Relaxed structures from a DFT study of OH adsorbed on Rh(111) precovered with 6.0 CH3C per nm²

They can include metastable forms and reference structures, such as a clean host or a free molecule. Learned potentials proposed many of the starting structures, and made any amorphous part.

A slab (C12H19ORh64), relaxed in rev-vdW-DF2 with the first 32 atoms held:
96
Lattice="10.7803 0 0 -5.3901 9.336 0 0 0 22.5" pbc="T T F"
Rh 0 1.556 6
Rh 2.695 1.556 6
Rh 5.39 1.556 6
Rh 8.085 1.556 6
Rh -1.347 3.89 6
Rh 1.347 3.89 6
Rh 4.043 3.89 6
Rh 6.738 3.89 6
Rh -2.695 6.224 6
Rh 0 6.224 6
Rh 2.695 6.224 6
Rh 5.39 6.224 6
Rh -4.043 8.558 6
Rh -1.348 8.558 6
Rh 1.348 8.558 6
Rh 4.043 8.558 6
Rh 1.347 0.778 8.2
Rh 4.043 0.778 8.2
Rh 6.738 0.778 8.2
Rh 9.433 0.778 8.2
Rh 0 3.112 8.2
Rh 2.695 3.112 8.2
Rh 5.39 3.112 8.2
Rh 8.085 3.112 8.2
Rh -1.347 5.446 8.2
Rh 1.347 5.446 8.2
Rh 4.043 5.446 8.2
Rh 6.738 5.446 8.2
Rh -2.695 7.78 8.2
Rh 0 7.78 8.2
Rh 2.695 7.78 8.2
Rh 5.39 7.78 8.2
Rh 1.346 2.331 10.35
Rh 5.377 4.672 10.348
Rh -1.354 7.005 10.347
Rh 0.003 0.003 10.356
Rh 5.399 0.012 10.377
Rh -1.348 2.341 10.369
Rh 4.062 2.332 10.378
Rh 6.72 2.327 10.409
Rh -2.687 4.663 10.368
Rh -0.001 4.668 10.376
Rh 2.695 4.668 10.381
Rh -4.037 6.999 10.359
Rh 1.35 6.999 10.382
Rh 4.033 6.996 10.368
Rh -2.708 9.33 10.371
Rh 2.691 9.329 10.352
Rh -4.095 8.535 12.528
Rh 0.025 1.545 12.616
Rh 2.694 1.567 12.603
Rh -1.418 3.858 12.626
Rh 4.069 3.892 12.613
Rh 2.64 6.2 12.646
Rh -2.7 6.256 12.62
Rh 5.388 6.255 12.616
Rh -1.348 8.565 12.598
Rh 1.359 8.586 12.605
Rh 4.064 8.553 12.612
Rh 5.297 1.512 12.651
Rh 8.095 1.568 12.687
Rh 1.33 3.898 12.705
Rh 6.742 3.904 12.693
Rh -0.013 6.22 12.709
C 1.354 2.254 13.88
C 8.095 3.127 13.949
C 5.335 4.729 13.872
C -1.423 7.066 13.882
C 2.712 9.274 13.864
C 1.349 5.459 13.961
O 5.272 1.516 14.665
H 4.47 1.012 14.903
C 2.699 9.158 15.347
C 1.395 2.084 15.361
C 8.158 3.165 15.43
C 5.229 4.774 15.355
C 1.376 5.478 15.447
C -1.555 7.188 15.361
H 1.333 1.013 15.621
H -2.52 7.658 15.619
H 2.769 8.1 15.648
H 7.155 0.258 15.743
H 5.139 3.746 15.748
H 4.348 5.362 15.657
H 8.95 0.353 15.788
H 2.335 2.488 15.776
H 0.553 2.605 15.848
H 9.067 2.659 15.796
H 8.171 4.206 15.795
H 2.274 4.969 15.834
H 6.119 5.253 15.796
H -1.513 6.198 15.85
H 1.367 6.51 15.832
H -0.742 7.808 15.778
H 7.277 2.655 15.856
H 0.492 4.958 15.856

A slab (C12H19ORh64), relaxed in rev-vdW-DF2 with the first 32 atoms held:
96
Lattice="10.7803 0 0 -5.3901 9.336 0 0 0 22.5" pbc="T T F"
Rh 0 1.556 6
Rh 2.695 1.556 6
Rh 5.39 1.556 6
Rh 8.085 1.556 6
Rh -1.347 3.89 6
Rh 1.347 3.89 6
Rh 4.043 3.89 6
Rh 6.738 3.89 6
Rh -2.695 6.224 6
Rh 0 6.224 6
Rh 2.695 6.224 6
Rh 5.39 6.224 6
Rh -4.043 8.558 6
Rh -1.348 8.558 6
Rh 1.348 8.558 6
Rh 4.043 8.558 6
Rh 1.347 0.778 8.2
Rh 4.043 0.778 8.2
Rh 6.738 0.778 8.2
Rh 9.433 0.778 8.2
Rh 0 3.112 8.2
Rh 2.695 3.112 8.2
Rh 5.39 3.112 8.2
Rh 8.085 3.112 8.2
Rh -1.347 5.446 8.2
Rh 1.347 5.446 8.2
Rh 4.043 5.446 8.2
Rh 6.738 5.446 8.2
Rh -2.695 7.78 8.2
Rh 0 7.78 8.2
Rh 2.695 7.78 8.2
Rh 5.39 7.78 8.2
Rh 2.689 4.675 10.34
Rh 4.05 7.002 10.342
Rh 2.699 9.334 10.344
Rh -0.007 0.02 10.427
Rh 2.683 0.004 10.361
Rh 1.354 2.332 10.382
Rh 4.052 2.342 10.359
Rh 6.726 2.332 10.358
Rh 9.427 2.334 10.365
Rh -2.67 4.66 10.389
Rh -0.004 4.663 10.365
Rh 5.4 4.674 10.382
Rh -4.038 6.994 10.352
Rh -1.346 7.006 10.368
Rh 1.347 6.995 10.386
Rh 0 9.324 10.367
Rh 2.684 1.49 12.623
Rh 8.068 1.535 12.588
Rh 5.323 1.603 12.622
Rh -1.369 3.878 12.584
Rh 1.371 3.936 12.575
Rh 6.726 3.862 12.641
Rh -2.706 6.199 12.617
Rh -0.026 6.245 12.644
Rh 2.742 6.203 12.62
Rh 5.389 6.276 12.608
Rh 3.98 8.533 12.598
Rh -1.29 8.579 12.635
Rh 4.049 3.887 12.707
Rh 1.327 8.549 12.707
Rh -4.041 8.57 12.695
Rh -0.002 1.591 12.778
C 8.121 0.035 13.875
C 1.408 0.78 13.944
C 5.433 3.091 13.923
C 2.645 4.698 13.887
C 6.744 6.94 13.875
C -0.051 7.75 13.93
O -0.79 2.876 14.362
H -0.041 3.406 14.707
C 8.264 0.133 15.354
C 1.48 0.862 15.429
C 5.525 3.002 15.407
C 2.559 4.785 15.374
C 6.708 6.802 15.359
C -0.156 7.728 15.417
H 9.047 0.869 15.607
H 6.8 5.742 15.647
H 6.515 2.618 15.707
H 1.594 5.225 15.682
H -0.986 7.077 15.736
H 2.409 0.389 15.793
H 7.32 0.462 15.82
H 1.475 1.911 15.769
H 4.749 2.326 15.81
H 2.651 3.787 15.837
H 3.368 5.419 15.777
H 5.76 7.198 15.767
H -3.242 7.355 15.829
H 3.145 8.489 15.786
H -0.335 8.743 15.814
H 0.623 0.352 15.899
H 5.389 3.992 15.873
H 0.774 7.346 15.872

A slab (C12H19ORh64), relaxed in rev-vdW-DF2 with the first 32 atoms held:
96
Lattice="10.7803 0 0 -5.3901 9.336 0 0 0 22.5" pbc="T T F"
Rh 0 1.556 6
Rh 2.695 1.556 6
Rh 5.39 1.556 6
Rh 8.085 1.556 6
Rh -1.347 3.89 6
Rh 1.347 3.89 6
Rh 4.043 3.89 6
Rh 6.738 3.89 6
Rh -2.695 6.224 6
Rh 0 6.224 6
Rh 2.695 6.224 6
Rh 5.39 6.224 6
Rh -4.043 8.558 6
Rh -1.348 8.558 6
Rh 1.348 8.558 6
Rh 4.043 8.558 6
Rh 1.347 0.778 8.2
Rh 4.043 0.778 8.2
Rh 6.738 0.778 8.2
Rh 9.433 0.778 8.2
Rh 0 3.112 8.2
Rh 2.695 3.112 8.2
Rh 5.39 3.112 8.2
Rh 8.085 3.112 8.2
Rh -1.347 5.446 8.2
Rh 1.347 5.446 8.2
Rh 4.043 5.446 8.2
Rh 6.738 5.446 8.2
Rh -2.695 7.78 8.2
Rh 0 7.78 8.2
Rh 2.695 7.78 8.2
Rh 5.39 7.78 8.2
Rh 6.737 2.334 10.345
Rh 5.375 4.672 10.343
Rh -1.348 7.003 10.345
Rh 6.727 7.014 10.343
Rh 0.004 0.024 10.386
Rh 2.692 0.004 10.38
Rh 5.385 0.003 10.38
Rh 8.075 0.001 10.37
Rh 1.354 2.33 10.383
Rh 4.038 2.334 10.38
Rh 9.429 2.331 10.368
Rh -2.677 4.658 10.372
Rh 0 4.673 10.368
Rh 2.677 4.653 10.386
Rh 1.342 7.011 10.371
Rh 4.041 7.003 10.387
Rh -1.366 3.901 12.494
Rh 5.458 6.185 12.527
Rh 2.758 1.52 12.636
Rh 8.044 1.594 12.605
Rh 4.037 3.94 12.602
Rh 6.707 3.921 12.612
Rh -2.737 6.235 12.612
Rh -0.054 6.24 12.606
Rh -4.089 8.538 12.603
Rh 1.396 8.53 12.623
Rh -0.013 1.566 12.697
Rh 5.386 1.555 12.711
Rh 1.332 3.897 12.697
Rh 2.689 6.248 12.703
Rh -1.349 8.563 12.711
Rh 4.019 8.552 12.703
C 6.799 2.413 13.883
C 2.748 4.657 13.894
C -1.385 6.911 13.883
C -5.354 9.296 13.894
C 4.034 0.784 13.968
C 2.646 7.808 13.963
O 0.308 2.934 14.313
H 0.998 2.536 14.88
C 6.951 2.539 15.361
C 2.768 4.555 15.38
C -1.421 6.718 15.362
C 2.509 7.887 15.441
C -5.255 9.329 15.38
C 4.025 0.791 15.456
H 7.924 3.003 15.601
H -1.335 5.645 15.604
H 1.074 0.473 15.704
H 2.816 3.501 15.704
H 10.074 0.552 15.825
H 6.152 3.171 15.788
H 1.865 5.008 15.825
H 3.658 5.066 15.786
H -2.369 7.093 15.786
H 1.58 7.393 15.772
H 5.522 8.303 15.786
H 2.477 8.938 15.773
H 3.141 0.266 15.854
H 4.92 0.278 15.85
H 6.908 1.552 15.854
H 4.032 1.82 15.852
H -0.59 7.252 15.855
H 3.354 7.397 15.952

A slab (C12H19ORh64), relaxed in rev-vdW-DF2 with the first 32 atoms held:
96
Lattice="10.7803 0 0 -5.3901 9.336 0 0 0 22.5" pbc="T T F"
Rh 0 1.556 6
Rh 2.695 1.556 6
Rh 5.39 1.556 6
Rh 8.085 1.556 6
Rh -1.347 3.89 6
Rh 1.347 3.89 6
Rh 4.043 3.89 6
Rh 6.738 3.89 6
Rh -2.695 6.224 6
Rh 0 6.224 6
Rh 2.695 6.224 6
Rh 5.39 6.224 6
Rh -4.043 8.558 6
Rh -1.348 8.558 6
Rh 1.348 8.558 6
Rh 4.043 8.558 6
Rh 1.347 0.778 8.2
Rh 4.043 0.778 8.2
Rh 6.738 0.778 8.2
Rh 9.433 0.778 8.2
Rh 0 3.112 8.2
Rh 2.695 3.112 8.2
Rh 5.39 3.112 8.2
Rh 8.085 3.112 8.2
Rh -1.347 5.446 8.2
Rh 1.347 5.446 8.2
Rh 4.043 5.446 8.2
Rh 6.738 5.446 8.2
Rh -2.695 7.78 8.2
Rh 0 7.78 8.2
Rh 2.695 7.78 8.2
Rh 5.39 7.78 8.2
Rh 1.341 2.332 10.348
Rh 2.701 4.667 10.349
Rh -1.356 7 10.347
Rh 1.353 7.003 10.349
Rh 0.002 0 10.377
Rh 5.396 0.01 10.38
Rh -1.35 2.338 10.378
Rh 4.06 2.33 10.383
Rh 6.725 2.328 10.421
Rh -2.694 4.665 10.376
Rh -0.015 4.663 10.359
Rh 5.38 4.665 10.353
Rh -4.042 7.004 10.378
Rh 4.041 7.001 10.389
Rh -2.708 9.332 10.352
Rh 2.683 9.335 10.354
Rh 2.621 6.194 12.525
Rh 5.304 1.518 12.645
Rh 0.024 1.58 12.631
Rh 2.697 1.551 12.591
Rh -1.394 3.869 12.634
Rh 1.35 3.933 12.609
Rh 4.052 3.924 12.588
Rh -2.665 6.24 12.637
Rh 0.026 6.22 12.604
Rh -4.084 8.539 12.632
Rh -1.356 8.578 12.588
Rh 1.377 8.561 12.588
Rh 8.094 1.566 12.711
Rh 6.742 3.905 12.714
Rh 5.389 6.243 12.711
Rh 4.05 8.559 12.721
C 1.373 2.369 13.826
C -1.311 7.028 13.828
C 5.311 4.65 13.922
C 2.629 9.293 13.925
C 8.116 3.141 13.962
C 5.435 7.816 13.966
O 5.197 1.47 14.656
H 4.388 0.958 14.851
C 1.448 2.411 15.317
C -1.238 7.076 15.318
C 8.196 3.189 15.443
C 5.114 4.531 15.388
C 5.545 7.878 15.447
C 2.427 9.187 15.391
H 2.394 2.879 15.639
H 5.072 3.459 15.65
H -0.352 7.649 15.64
H 6.871 0.357 15.655
H 1.408 1.393 15.742
H 0.614 3.001 15.734
H 4.167 5.013 15.687
H -1.16 6.059 15.74
H -2.134 7.565 15.74
H 2.365 8.127 15.693
H 9.109 2.684 15.8
H 8.216 4.233 15.799
H 6.465 7.375 15.79
H 5.573 8.925 15.791
H 8.645 0.321 15.949
H 7.322 2.686 15.889
H 5.937 5.008 15.947
H 4.687 7.383 15.932

A slab (C12H19ORh64), relaxed in rev-vdW-DF2 with the first 32 atoms held:
96
Lattice="10.7803 0 0 -5.3901 9.336 0 0 0 22.5" pbc="T T F"
Rh 0 1.556 6
Rh 2.695 1.556 6
Rh 5.39 1.556 6
Rh 8.085 1.556 6
Rh -1.347 3.89 6
Rh 1.347 3.89 6
Rh 4.043 3.89 6
Rh 6.738 3.89 6
Rh -2.695 6.224 6
Rh 0 6.224 6
Rh 2.695 6.224 6
Rh 5.39 6.224 6
Rh -4.043 8.558 6
Rh -1.348 8.558 6
Rh 1.348 8.558 6
Rh 4.043 8.558 6
Rh 1.347 0.778 8.2
Rh 4.043 0.778 8.2
Rh 6.738 0.778 8.2
Rh 9.433 0.778 8.2
Rh 0 3.112 8.2
Rh 2.695 3.112 8.2
Rh 5.39 3.112 8.2
Rh 8.085 3.112 8.2
Rh -1.347 5.446 8.2
Rh 1.347 5.446 8.2
Rh 4.043 5.446 8.2
Rh 6.738 5.446 8.2
Rh -2.695 7.78 8.2
Rh 0 7.78 8.2
Rh 2.695 7.78 8.2
Rh 5.39 7.78 8.2
Rh 8.08 0.005 10.341
Rh 1.347 2.326 10.349
Rh 4.048 7.007 10.35
Rh 0.011 9.335 10.341
Rh -0.001 0.018 10.358
Rh -1.344 2.338 10.356
Rh 4.037 2.335 10.358
Rh 6.729 2.327 10.382
Rh -2.683 4.655 10.35
Rh -0.009 4.674 10.376
Rh 2.676 4.673 10.379
Rh 5.39 4.671 10.373
Rh -1.361 7.006 10.375
Rh 1.364 6.994 10.401
Rh 6.722 6.99 10.411
Rh -2.701 9.33 10.376
Rh -0.018 1.565 12.589
Rh 2.66 1.567 12.642
Rh 5.341 1.551 12.631
Rh 8.101 1.56 12.603
Rh -1.426 3.898 12.609
Rh 4.09 3.851 12.583
Rh 0.048 6.226 12.635
Rh 5.297 6.274 12.582
Rh -4.038 8.521 12.64
Rh -1.35 8.547 12.63
Rh 1.292 8.578 12.616
Rh 4.042 8.583 12.576
Rh 1.32 3.894 12.697
Rh 6.709 3.877 12.705
Rh -2.703 6.233 12.71
Rh 2.716 6.18 12.763
C 8.065 0.02 13.81
C 1.301 2.272 13.878
C 5.318 3.057 13.914
C 8.091 4.639 13.933
C 1.278 5.455 13.948
C -2.684 7.835 13.923
O 4.222 6.197 14.388
H 4.254 7.128 14.693
C 8.058 0.047 15.305
C 1.18 2.159 15.361
C 5.145 3.067 15.39
C -2.583 4.551 15.414
C 1.287 5.561 15.432
C -2.646 7.948 15.407
H 7.143 0.54 15.677
H 8.936 0.596 15.688
H 1.134 1.1 15.665
H 4.273 2.456 15.675
H 0.257 2.652 15.71
H 8.262 3.496 15.734
H 4.982 4.102 15.743
H 1.134 6.608 15.745
H 2.688 8.362 15.726
H -2.57 9.005 15.711
H -1.682 5.076 15.772
H 2.255 5.215 15.836
H -1.77 7.417 15.816
H 2.036 2.634 15.871
H 6.031 2.654 15.901
H 0.483 4.952 15.874
H 7.319 5.008 15.901
H -3.557 7.518 15.862
